Relaxed surfaces of LiCs15Pd8I16Cl32 (C2)

Miller indices refer to the conventional cell with roughly a = 17.9 Å, b = 23.0 Å, c = 14.5 Å, beta = 127.6°. A slab's termination, or an adsorbate's site, needn't be the most stable one. Unless it was free, the lattice is the bulk crystal's, which may come from another functional.

A (10-1) slab (64 Cl, 30 Cs, 32 I, 2 Li and 16 Pd atoms), relaxed in r2SCAN with the first 92 atoms held:
144
Lattice="14.6807 0 0 0 23.3544 0 0 0 33.3397" pbc="T T F"
Li 0 2.106 13.141
Cs 7.34 5.828 13.141
Cs 0 6.098 13.141
Cl 3.665 6.42 13.121
Pd 3.683 8.745 13.13
Cl 3.698 11.062 13.133
Cl 10.983 11.062 13.149
Cs 7.34 11.642 13.141
Cs 0 11.674 13.141
Cs 7.34 17.533 13.141
Cs 0 17.561 13.141
Cl 10.969 18.053 13.129
Pd 3.722 20.375 13.135
Pd 10.958 20.375 13.147
Cl 3.739 22.692 13.13
Cs 7.34 23.307 13.141
Cl 11.015 6.42 13.161
Pd 10.998 8.745 13.152
Cl 3.712 18.053 13.153
Cl 10.941 22.692 13.152
I 2.806 2.859 14.224
I 2.809 14.568 14.233
I 10.152 2.882 14.319
I 10.137 14.557 14.275
Cl 5.519 8.73 14.543
Cl 12.821 8.773 14.586
Cl 12.78 20.348 14.572
Cl 5.549 20.385 14.566
Cl 13.864 2.931 15.168
Cl 6.439 14.624 15.248
Cl 6.434 2.907 15.256
Cl 13.796 14.589 15.267
I 1.827 8.776 15.535
I 1.802 20.453 15.495
I 9.119 8.754 15.586
I 9.153 20.428 15.568
Cs 12.06 23.266 16.544
Cl 0.973 5.255 16.645
Cs 11.97 17.533 16.648
Cs 4.61 23.299 16.649
Cl 0.996 0.624 16.682
Cl 8.283 0.592 16.669
Pd 0.996 2.935 16.657
Pd 8.283 2.91 16.66
Cl 8.278 5.23 16.667
Cs 4.641 5.866 16.674
Cs 11.945 5.856 16.691
Cs 4.624 11.621 16.691
Cl 0.951 12.269 16.671
Cl 8.238 12.301 16.658
Pd 0.951 14.587 16.68
Pd 8.239 14.612 16.683
Cl 0.956 16.907 16.672
Cl 8.261 16.932 16.695
Cs 4.594 17.543 16.665
Cs 11.855 11.588 16.796
I 0.082 8.751 17.772
I 7.432 8.775 17.845
I 0.115 20.431 17.754
I 7.408 20.453 17.805
Cl 2.795 2.946 18.092
Cl 10.119 2.912 18.073
Cl 2.8 14.584 18.083
Cl 10.051 14.608 18.172
Cl 3.686 8.708 18.774
Cl 11.135 8.671 18.768
Cl 3.715 20.407 18.797
Cl 11.094 20.45 18.754
I 13.763 14.559 19.02
I 6.425 2.891 19.106
I 13.778 2.88 19.064
I 6.429 14.537 19.116
Cs 1.894 5.856 20.199
Cs 9.234 5.884 20.199
Cl 5.522 6.376 20.187
Cl 12.946 6.376 20.211
Pd 5.512 8.697 20.205
Pd 12.957 8.697 20.193
Cl 5.495 11.014 20.21
Cl 12.974 11.014 20.188
Cs 1.894 11.63 20.199
Li 9.234 13.783 20.199
Cs 1.894 17.505 20.199
Cs 9.234 17.775 20.199
Cl 5.569 18.098 20.219
Cl 12.9 18.098 20.179
Pd 5.552 20.422 20.21
Pd 12.917 20.422 20.188
Cl 5.536 22.739 20.207
Cl 12.932 22.739 20.19
Cs 1.894 23.319 20.199
Cs 9.234 23.351 20.199
Cl 11.84 2.944 8.345
Cl 4.435 2.878 8.387
I 14.261 9.017 8.439
I 14.275 20.279 8.443
Cl 6.399 0.571 9.683
Cl 13.758 0.657 9.722
Pd 6.32 2.892 9.735
Cl 6.409 5.224 9.666
Cl 13.754 5.284 9.701
Cs 2.857 5.744 9.74
Cs 10.295 0.048 9.765
Pd 13.652 2.962 9.771
Cs 10.25 5.733 9.751
Cs 2.674 23.349 9.906
I 12.663 8.963 10.715
I 12.684 20.24 10.709
Cl 8.291 2.898 10.965
Cl 0.861 2.981 11.147
Cl 1.899 8.744 11.647
Cl 1.971 20.351 11.635
Cl 9.086 20.412 11.738
Cl 9.116 8.697 11.762
I 4.372 14.559 11.929
I 4.607 2.883 11.981
I 11.715 14.562 11.979
I 11.93 2.889 12.058
I 11.985 14.566 21.282
I 4.862 2.882 21.411
I 12.2 2.885 21.36
I 4.627 14.561 21.359
Cl 0.149 8.735 21.602
Cl 0.118 20.374 21.578
Cl 7.264 8.674 21.705
Cl 7.336 20.421 21.693
Cl 8.374 14.658 22.192
Cl 0.944 14.575 22.374
I 11.231 8.563 22.63
I 11.252 20.64 22.625
Cs 6.56 11.671 23.434
Cs 13.62 11.725 23.575
Cl 10.157 12.334 23.618
Pd 2.914 14.569 23.605
Pd 10.263 14.64 23.569
Cl 10.161 16.961 23.639
Cs 6.378 17.421 23.6
Cs 13.665 17.41 23.588
Cl 2.835 12.248 23.656
Cl 2.826 16.901 23.673
I 9.64 8.602 24.897
I 9.654 20.694 24.901
Cl 4.799 14.556 24.952
Cl 12.075 14.622 24.995

A (110) slab (32 Cl, 15 Cs, 16 I, 1 Li and 8 Pd atoms), relaxed in r2SCAN with the first 24 atoms held:
72
Lattice="14.6151 0 0 5.4052 13.6608 0 0 0 27.9967" pbc="T T F"
Pd 14.464 4.824 12.242
Pd 7.156 4.876 12.156
Pd 17.159 11.697 12.226
Pd 9.852 11.772 12.194
Li 10.81 5.558 12.629
Cl 9.064 4.172 13.324
Cl 11.741 0.031 13.421
Cl 4.432 0.088 13.411
Cl 1.701 4.105 13.404
Cl 7.132 6.848 13.36
Cl 14.488 6.802 13.436
Cl 4.385 10.98 13.437
Cl 11.7 11.073 13.395
Cs 0.811 0.494 13.726
Cs 8.09 0.504 13.728
Cs 3.503 7.388 13.74
I 5.323 3.648 14.285
I 12.583 3.654 14.314
I 8.07 10.426 14.261
I 15.296 10.42 14.312
I 3.622 2.469 16.205
I 10.846 2.467 16.226
I 6.325 9.295 16.166
I 13.551 9.252 16.195
I 0.359 0.296 8.043
I 7.77 0.338 8.057
I 3.068 7.124 8.056
I 10.546 7.139 8.125
I 16.134 6.001 10.044
I 18.823 12.758 10.001
I 11.545 12.859 9.993
I 8.896 6.022 10.058
Cs 10.929 2.143 10.559
Cs 3.62 2.414 10.739
Cs 6.365 9.327 10.801
Cs 13.493 9.253 10.942
Cl 7.186 2.859 11.008
Cl 5.29 5.59 11.01
Cl 9.87 9.783 11.011
Cl 7.978 12.51 11.03
Cl 14.454 2.814 11.075
Cl 12.538 5.534 11.095
Cl 17.165 9.682 11.081
Cl 15.279 12.411 11.066
Cs 8.226 5.698 16.633
Cs 15.401 5.581 16.722
Cs 10.81 12.301 16.674
Cs 18.118 12.356 16.69
Cl 7.263 1.934 17.105
Cl 14.569 1.951 17.096
Cl 4.497 6.096 17.101
Cl 17.285 8.773 17.094
Cl 7.18 12.923 17.107
Cl 14.484 12.909 17.108
Cl 11.79 6.079 17.247
Cl 9.97 8.781 17.261
Pd 1.861 1.284 18.232
Pd 9.157 1.263 18.248
Pd 4.565 8.107 18.243
Pd 11.894 8.112 18.348
Cl 3.675 0.491 19.459
Cl 10.97 0.462 19.48
Cl 9.081 3.24 19.481
Cl 1.791 3.266 19.458
Cs 5.342 3.662 19.505
Cl 6.379 7.313 19.476
Cl 13.736 7.313 19.546
Cl 4.483 10.092 19.469
Cs 15.329 10.44 19.51
Cs 12.621 3.614 19.561
Cl 11.845 10.111 19.553
Cs 7.997 10.474 19.557

A (11-1) slab (32 Cl, 15 Cs, 16 I, 1 Li and 8 Pd atoms), relaxed in r2SCAN with the first 21 atoms held:
72
Lattice="14.6807 0 0 -5.4465 13.6444 0 0 0 27.9763" pbc="T T F"
Pd 6.397 0.67 12.238
Pd 13.685 0.693 12.228
Pd 3.683 7.478 12.222
Pd 10.998 7.49 12.241
Cl 8.247 1.394 13.441
Cl 3.665 5.484 13.417
Cl 5.519 8.196 13.44
Cl 0.951 12.326 13.43
Cl 8.238 12.347 13.402
Cl 0.816 1.459 13.504
Cl 11.015 5.505 13.451
Cl -1.859 8.255 13.454
Cs 0 5.219 13.601
Cs 7.34 4.988 13.74
Cs 4.624 11.782 13.782
Cs -2.825 11.808 13.889
I 4.528 1.857 14.256
I 11.875 1.887 14.349
I 1.827 8.748 14.264
I 9.119 8.756 14.319
Li 0 1.802 15.666
I 7.015 5.236 8.095
I -0.356 5.279 8.1
I -3.038 12.129 8.13
I 4.278 12.058 8.086
I -2.007 6.391 10.028
I 5.365 6.353 10.017
I -4.732 13.193 10.031
I 2.616 13.179 9.978
Cs 2.877 3.101 10.74
Cs 10.17 3.108 10.788
Cs 0.098 9.931 10.816
Cs 7.455 9.884 10.804
Cl 1.838 6.749 11.014
Cl 6.42 13.59 11.025
Cl -0.961 2.712 11.076
Cl 6.418 2.674 11.066
Cl 9.144 6.724 11.077
Cl -3.687 9.498 11.08
Cl 3.704 9.492 11.07
Cl -0.909 13.568 11.073
I 2.794 3.037 16.213
I 0.07 9.889 16.23
I 10.122 3.085 16.29
I 7.373 9.932 16.265
Cs 4.634 6.831 16.688
Cs 11.923 6.855 16.72
Cs 1.888 13.602 16.728
Cl -0.788 3.542 17.027
Cl 0.978 6.277 17.077
Cl -3.502 10.339 17.145
Cl 3.711 10.31 17.089
Cl -1.681 13.042 17.143
Cl 6.469 3.584 17.161
Cl 8.305 6.267 17.17
Cl 5.45 13.022 17.185
Pd 1.071 4.277 18.242
Pd 8.394 4.235 18.283
Pd -1.621 11.034 18.29
Pd 5.56 10.997 18.299
Cs 11.961 1.716 19.483
Cl 8.329 2.248 19.497
Cl 0.988 2.34 19.513
Cl 10.23 5.001 19.491
Cl 2.85 5.092 19.48
Cs 9.099 8.82 19.543
Cl 5.509 8.989 19.491
Cl -1.712 9.062 19.538
Cl 0.174 11.854 19.543
Cs 4.488 1.842 19.553
Cs 1.795 8.708 19.559
Cl 7.275 11.806 19.638

A (100) slab (64 Cl, 30 Cs, 32 I, 2 Li and 16 Pd atoms), relaxed in r2SCAN with the first 56 atoms held:
144
Lattice="14.6151 0 0 0 23.3544 0 0 0 29.883" pbc="T T F"
Cl 10.978 18.099 13.148
Pd 10.961 20.42 13.129
Cl 10.937 22.73 13.135
Cs 7.308 0.035 13.18
Cs 0 5.793 13.18
Cs 7.308 5.849 13.18
Cl 3.659 6.447 13.188
Cl 10.957 6.447 13.171
Pd 3.664 8.768 13.181
Pd 10.951 8.768 13.178
Cl 3.656 11.085 13.183
Cl 10.959 11.085 13.176
Cs 0 11.68 13.18
Cs 7.308 11.725 13.18
Cs 0 17.257 13.18
Cs 7.308 17.498 13.18
Cl 3.637 18.099 13.211
Pd 3.654 20.42 13.23
Li 0 21.249 13.18
Cl 3.678 22.73 13.224
I 2.741 2.902 14.311
I 10.13 2.924 14.264
I 2.785 14.579 14.324
I 10.121 14.603 14.301
Cl 12.869 20.424 14.494
Cl 5.499 8.77 14.603
Cl 12.791 8.766 14.585
Cl 5.506 20.408 14.597
Cl 6.425 2.948 15.302
Cl 6.395 14.647 15.28
Cl 13.726 3.006 15.387
Cl 13.702 14.581 15.35
I 1.783 8.786 15.61
I 9.175 8.795 15.59
I 1.773 20.495 15.609
I 9.128 20.475 15.587
Cs 12.008 0.089 16.593
Cs 4.583 0.056 16.723
Cl 8.26 0.615 16.695
Pd 8.266 2.932 16.71
Cl 8.279 5.257 16.724
Cs 4.595 5.811 16.703
Cs 11.93 5.821 16.707
Cs 4.627 11.733 16.726
Cl 8.251 12.34 16.655
Pd 0.944 14.609 16.739
Pd 8.251 14.657 16.672
Cl 0.931 16.934 16.725
Cl 8.236 16.979 16.687
Cs 4.615 17.489 16.746
Cs 11.895 17.499 16.742
Cl 0.959 0.663 16.794
Pd 0.959 2.98 16.777
Cl 0.974 5.302 16.762
Cl 0.95 12.293 16.754
Cs 11.817 11.766 16.856
Cl 11.722 2.999 8.311
Cl 11.768 14.613 8.348
Cl 4.427 2.917 8.399
Cl 4.458 14.593 8.364
I 6.96 8.765 8.478
I 14.264 8.81 8.471
I 6.852 20.436 8.462
I 14.355 20.488 8.508
Cl 13.69 0.701 9.606
Cs 10.158 0.248 9.727
Pd 13.576 3.007 9.718
Cl 6.367 5.238 9.728
Cl 13.638 5.321 9.681
Cs 2.821 5.718 9.722
Cs 2.839 11.803 9.733
Cs 10.133 11.821 9.73
Cl 6.393 12.289 9.713
Cl 13.698 12.3 9.681
Cl 6.388 16.911 9.714
Cl 13.709 16.924 9.708
Cs 2.849 17.354 9.719
Cs 10.132 17.353 9.726
Cl 6.355 0.614 9.752
Pd 6.273 2.925 9.805
Cs 10.106 5.702 9.755
Pd 6.298 14.599 9.782
Pd 13.616 14.607 9.753
Cs 2.679 0.246 9.899
I 5.365 8.767 10.782
I 12.675 8.796 10.772
I 5.326 20.447 10.805
I 12.702 20.492 10.78
Cl 0.906 3.042 10.97
Cl 0.95 14.585 11.013
Cl 8.213 2.933 11.077
Cl 8.235 14.602 11.055
Cl 1.826 8.766 11.749
Cl 9.117 8.774 11.738
Cl 9.127 20.405 11.714
Cl 1.735 20.423 11.849
I 11.942 2.931 12.019
I 11.89 14.582 12.031
I 4.561 2.94 12.089
I 4.568 14.596 12.053
I 7.341 8.679 17.763
I 7.324 20.452 17.839
I 14.597 8.835 17.872
I 14.577 20.475 17.866
Cl 10.122 2.907 18.125
Cl 10.094 14.692 18.092
Cl 2.806 2.977 18.208
Cl 2.782 14.626 18.168
Cl 3.662 20.455 18.822
Cl 10.97 20.462 18.829
Cl 3.814 8.996 18.998
I 6.568 2.917 19.087
I 13.857 2.993 19.139
Cl 10.734 9.022 19.117
I 6.565 14.575 19.101
I 13.857 14.679 19.172
Li 8.542 10.065 19.996
Cs 9.16 5.768 20.143
Cs 1.732 6.054 20.147
Cl 6.205 11.024 20.147
Pd 5.605 20.445 20.09
Pd 12.897 20.49 20.113
Cl 12.804 22.803 20.148
Cs 9.102 23.225 20.12
Cl 12.69 6.584 20.155
Pd 5.789 8.74 20.179
Pd 12.83 8.904 20.169
Cl 12.876 11.198 20.25
Cs 1.701 11.654 20.193
Cs 9.062 17.619 20.157
Cs 1.759 17.711 20.175
Cl 5.502 18.134 20.171
Cl 12.811 18.182 20.209
Cl 5.524 22.755 20.161
Cs 1.768 23.273 20.169
Cl 5.417 6.464 20.25
I 5.015 2.921 21.433
I 4.921 14.546 21.366
I 12.244 2.998 21.451
Cl 7.685 8.521 21.534
Cl 0.123 8.806 21.476
I 12.315 14.706 21.488
Cl 7.448 20.44 21.499
Cl 0.12 20.507 21.534
